Relaxed surfaces of RaSnF6 (R-3)

Miller indices refer to the conventional cell with roughly a = 7.6 Å, c = 7.5 Å. A slab's termination, or an adsorbate's site, needn't be the most stable one. Unless it was free, the lattice is the bulk crystal's, which may come from another functional.

A (11-20) slab (18 F, 3 Ra and 3 Sn atoms), relaxed in r2SCAN:
24
Lattice="5.0253 0 0 -1.2632 6.524 0 0 0 26.4542" pbc="T T F"
F 3.513 0.979 8.021
F -0.211 5.823 8.298
F 2.054 4.703 9.062
Sn 1.263 6.504 9.385
Ra 4.378 3.261 9.534
F 1.698 1.763 9.748
F 3.991 0.522 10.613
F 0.294 5.677 10.92
F 2.872 4.071 11.724
F 0.336 2.745 12.108
F 2.578 1.455 12.875
Ra 0 0 13.227
Sn 1.881 3.262 13.227
F 1.184 5.069 13.579
F 3.426 3.779 14.346
F 0.89 2.453 14.73
F 3.468 0.847 15.534
F -0.229 6.002 15.841
F 2.064 4.761 16.706
Ra -0.616 3.263 16.92
Sn 2.499 0.02 17.069
F 1.708 1.821 17.393
F 3.973 0.701 18.156
F 0.249 5.545 18.433

A (41-50) slab (48 F, 8 Ra and 8 Sn atoms), relaxed in r2SCAN:
64
Lattice="7.531 0 0 2.5103 11.5178 0 0 0 28.7259" pbc="T T F"
F 5.209 3.043 8.034
F 2.551 1.601 8.145
Sn 3.851 2.461 9.331
F 2.591 3.968 9.268
F 5.106 10.333 9.42
F 5.07 0.888 9.542
Ra 7.67 2.483 9.499
F 2.391 9.098 9.549
F 5.033 3.419 10.636
F 2.702 11.489 10.582
Sn 3.769 9.802 10.747
F 2.711 1.78 10.829
F 7.577 4.883 10.854
F 2.564 6.427 10.89
F 4.902 8.185 10.947
Ra 7.528 9.955 10.855
F 7.544 7.328 11.903
F 4.98 10.676 12.072
F 7.499 2.314 12.239
Sn 8.771 5.79 12.16
F 2.535 9.29 12.218
Ra 4.944 5.728 12.28
F 5.101 0.735 12.407
F 2.387 4.191 12.389
F 5.058 3.19 13.519
F 2.363 6.674 13.536
Ra 2.524 1.621 13.636
F 7.503 5.168 13.554
F 7.468 9.686 13.639
Sn 6.297 1.666 13.672
F 7.509 0.122 13.812
F 5.042 8.095 13.816
F 7.51 2.6 14.91
F 5.043 10.573 14.914
F 5.084 1.009 15.087
Sn 6.255 9.029 15.054
Ra 2.496 9.074 15.09
F 2.658 4.022 15.19
F 5.048 5.528 15.172
F 7.494 7.505 15.206
F 2.634 6.504 16.337
F 7.451 9.96 16.319
Ra 7.608 4.968 16.445
F 2.486 1.405 16.508
F 5.053 8.381 16.487
Sn 3.781 4.905 16.566
F 0.041 0.019 16.654
F 5.007 3.367 16.823
F 7.65 2.51 17.779
F 2.456 4.268 17.836
Ra 5.024 0.741 17.871
F 4.975 5.813 17.872
F 2.31 8.915 17.897
Sn 1.252 0.893 17.979
F 7.519 7.277 18.09
F 4.83 10.724 18.143
F 2.629 1.598 19.177
Ra 4.882 8.212 19.227
F 7.481 9.807 19.184
F 7.445 0.362 19.306
Sn 8.701 8.234 19.395
F 2.429 6.727 19.458
F 2.47 9.095 20.581
F 7.343 7.653 20.692

A (10-10) slab (30 F, 5 Ra and 5 Sn atoms), relaxed in r2SCAN:
40
Lattice="7.5402 0 0 0 7.531 0 0 0 27.6533" pbc="T T F"
F 4.056 2.372 8.05
F 2.7 5.044 8.411
F 5.221 4.978 9.08
Sn 3.74 3.734 9.436
Ra 3.825 7.445 9.563
F 2.234 2.53 9.952
F 0.378 4.952 10.216
F 4.935 2.543 10.524
F 6.43 7.502 10.475
F 3.374 4.897 11.023
F 1.49 7.479 11.04
Sn 0.003 6.28 11.584
Ra -0.001 2.582 11.702
F 6.01 5.149 12.105
F 4.121 0.063 12.287
F 2.602 2.465 12.801
F 1.111 5.149 12.777
F 7.217 0.027 13.065
F 5.246 2.485 13.387
Sn 3.77 1.255 13.827
Ra 3.77 5.021 13.827
F 2.294 0.026 14.266
F 0.323 2.483 14.588
F 4.938 0.045 14.852
F 6.429 4.892 14.877
F 3.419 2.447 15.366
F 1.53 4.892 15.548
Ra 0.001 7.459 15.952
Sn 7.537 3.762 16.069
F 6.05 2.563 16.614
F 4.166 5.144 16.63
F 2.605 7.499 17.129
F 1.11 2.54 17.178
F 7.162 5.089 17.437
F 5.306 7.512 17.702
Ra 3.715 2.596 18.09
Sn 3.801 6.307 18.217
F 2.319 5.063 18.573
F 4.84 4.998 19.243
F 3.484 0.138 19.604

A (01-12) slab (24 F, 4 Ra and 4 Sn atoms), relaxed in r2SCAN:
32
Lattice="5.0253 0 0 0 7.5402 0 0 0 29.3212" pbc="T T F"
F 4.014 0.317 7.966
F 2.226 5.879 9.041
F 1.791 1.376 9.288
Sn 3.149 7.528 9.641
Ra 0.608 3.771 9.948
F 4.646 6.351 10.304
F 4.213 1.444 10.565
F 3.203 4.06 11.252
F 2.412 7.225 11.472
F 1.504 2.292 12.265
F 0.997 4.888 12.539
Ra 4.998 7.536 12.919
Sn 2.524 3.758 13.103
F 4.069 2.639 13.574
F 3.511 5.276 13.865
F 2.56 0.359 14.41
F 1.834 3.411 14.911
F 0.882 6.034 15.457
F 0.325 1.131 15.747
Sn 1.869 0.012 16.218
Ra 4.421 3.774 16.402
F 3.397 6.423 16.782
F 2.89 1.478 17.056
F 1.982 4.085 17.849
F 1.191 7.25 18.069
F 0.18 2.326 18.756
F 4.773 4.96 19.017
Ra 3.786 -0.001 19.373
Sn 1.245 3.783 19.68
F 2.602 2.394 20.033
F 2.167 5.431 20.281
F 0.38 3.454 21.356
